Relaxed surfaces of FeCoGa2 (P4/mmm)

Miller indices refer to the conventional cell with roughly a = 4.1 Å, c = 2.9 Å. A slab's termination, or an adsorbate's site, needn't be the most stable one. Unless it was free, the lattice is the bulk crystal's, which may come from another functional.

A (111) slab (12 Co, 12 Fe and 24 Ga atoms), relaxed in r2SCAN:
48
Lattice="5.9233 0 0 0 8.0843 0 0 0 24.2179" pbc="T T F"
Ga 1.635 2.108 6.877
Ga 4.289 2.108 6.877
Ga 1.327 6.15 6.877
Ga 4.596 6.15 6.877
Fe 0 0.245 7.089
Co 0 4.013 7.135
Fe 2.962 4.287 7.089
Co 2.962 8.056 7.135
Fe 0 1.788 8.94
Fe 2.962 5.831 8.94
Co 2.962 1.75 9.133
Ga 1.508 3.8 9.098
Ga 4.415 3.8 9.098
Co 0 5.792 9.133
Ga 1.454 7.842 9.098
Ga 4.47 7.842 9.098
Ga 1.409 1.733 11.067
Ga 4.514 1.733 11.067
Co 2.962 3.699 11.111
Ga 1.553 5.775 11.067
Ga 4.371 5.775 11.067
Co 0 7.742 11.111
Fe 0 3.831 11.19
Fe 2.962 7.873 11.19
Fe 2.962 1.488 13.028
Fe 0 5.53 13.028
Co 0 1.62 13.107
Co 2.962 5.662 13.107
Ga 1.553 3.586 13.151
Ga 4.371 3.586 13.151
Ga 1.409 7.628 13.151
Ga 4.514 7.628 13.151
Ga 1.454 1.519 15.12
Ga 4.47 1.519 15.12
Co 0 3.569 15.084
Ga 1.508 5.561 15.12
Ga 4.415 5.561 15.12
Co 2.962 7.611 15.084
Fe 2.962 3.531 15.278
Fe 0 7.573 15.278
Fe 0 1.032 17.129
Co 2.962 1.306 17.083
Fe 2.962 5.074 17.129
Co 0 5.348 17.083
Ga 1.327 3.211 17.341
Ga 4.596 3.211 17.341
Ga 1.635 7.253 17.341
Ga 4.289 7.253 17.341

A (101) slab (10 Co, 10 Fe and 20 Ga atoms), relaxed in r2SCAN with the first 16 atoms held:
40
Lattice="6.5308 0 0 1.1588 6.4273 0 0 0 24.487" pbc="T T F"
Ga 3.45 0.154 10.519
Co 5.372 1.761 10.519
Ga 0.764 3.368 10.519
Co 2.686 4.975 10.519
Fe 1.527 1.277 11.669
Ga 3.45 2.883 11.669
Fe 5.372 4.49 11.669
Ga 7.294 6.097 11.669
Co 4.213 0.792 12.818
Ga 6.136 2.399 12.818
Co 1.527 4.006 12.818
Ga 3.45 5.613 12.818
Fe 0.368 0.308 13.968
Ga 2.291 1.915 13.968
Fe 4.213 3.522 13.968
Ga 6.136 5.129 13.968
Ga 1.945 1.553 6.986
Ga 5.789 4.766 6.986
Fe 0.019 0.029 7.249
Fe 3.864 3.243 7.249
Ga 4.419 0.983 8.006
Ga 1.733 4.197 8.006
Co 6.363 2.521 8.116
Co 3.677 5.735 8.116
Fe 2.73 2.3 9.336
Fe 6.575 5.514 9.336
Ga 0.829 0.657 9.444
Ga 4.674 3.87 9.444
Ga 4.902 1.382 15.006
Ga 2.216 4.596 15.006
Co 6.873 2.997 15.121
Co 4.187 6.211 15.121
Fe 3.206 2.705 16.338
Fe 7.05 5.919 16.338
Ga 1.31 1.015 16.542
Ga 5.154 4.229 16.542
Co 5.664 1.874 17.188
Co 2.978 5.087 17.188
Ga 3.757 0.373 17.465
Ga 1.071 3.586 17.465

A (112) slab (10 Co, 10 Fe and 20 Ga atoms, net moment 3.7 μB), relaxed in r2SCAN with the first 16 atoms held:
40
Lattice="5.9233 0 0 0 6.5308 0 0 0 25.9912" pbc="T T F"
Ga 1.481 1.554 10.812
Ga 4.442 1.554 10.812
Fe 0 3.476 11.436
Co 2.962 3.476 11.436
Ga 1.481 5.399 12.06
Ga 4.442 5.399 12.06
Co 0 0.79 12.684
Fe 2.962 0.79 12.684
Ga 1.481 2.713 13.307
Ga 4.442 2.713 13.307
Fe 0 4.635 13.931
Co 2.962 4.635 13.931
Ga 1.481 0.027 14.555
Ga 4.442 0.027 14.555
Co 0 1.949 15.179
Fe 2.962 1.949 15.179
Ga 1.493 3.291 7.158
Ga 4.43 3.291 7.158
Co 0 5.04 7.827
Fe 2.962 5.209 7.751
Ga 1.354 0.518 8.071
Ga 4.569 0.518 8.071
Co 2.962 2.251 8.812
Fe 0 2.412 9.009
Ga 1.531 4.252 9.63
Ga 4.392 4.252 9.63
Fe 2.962 6.225 10.069
Co 0 6.191 10.195
Ga 1.499 3.84 15.861
Ga 4.424 3.84 15.861
Co 2.962 5.767 16.423
Fe 0 5.792 16.487
Ga 1.489 1.279 17.036
Ga 4.434 1.279 17.036
Co 0 3.104 17.681
Fe 2.962 3.019 17.958
Ga 1.423 4.863 18.559
Ga 4.5 4.863 18.559
Co 2.962 0.223 18.65
Fe 0 0.363 18.719

A (112) slab (10 Co, 10 Fe and 20 Ga atoms), relaxed in r2SCAN:
40
Lattice="5.9233 0 0 0 6.5308 0 0 0 26.615" pbc="T T F"
Ga 1.488 2.087 7.175
Fe 2.943 3.964 7.821
Co 5.872 3.917 7.919
Ga 1.437 5.905 8.076
Ga 4.44 5.913 8.077
Co 2.955 1.152 8.896
Fe 5.863 1.188 8.874
Ga 4.388 3.001 9.563
Ga 1.515 3.036 9.668
Co 0.036 5.021 10.128
Fe 2.966 5.018 10.08
Ga 1.507 0.408 10.78
Ga 4.45 0.392 10.786
Co 2.992 2.309 11.478
Fe 0.001 2.356 11.506
Ga 1.541 4.274 12.05
Ga 4.422 4.273 12.026
Co 0.019 6.15 12.646
Fe 2.976 6.19 12.744
Ga 1.5 1.559 13.301
Ga 4.461 1.551 13.315
Fe 0.015 3.451 13.872
Co 2.981 3.49 13.97
Ga 1.46 5.368 14.59
Ga 4.503 5.367 14.566
Co 0.031 0.8 15.138
Fe 2.963 0.753 15.109
Ga 1.489 2.717 15.829
Ga 4.469 2.701 15.835
Fe 0.004 4.622 16.536
Co 2.997 4.619 16.487
Ga 4.476 0.073 16.948
Ga 1.427 0.109 17.053
Fe 2.901 1.922 17.742
Co 5.916 1.958 17.72
Ga 1.478 3.728 18.539
Ga 4.399 3.735 18.539
Co 2.91 5.723 18.697
Fe 5.905 5.677 18.794
Ga 4.45 1.023 19.44
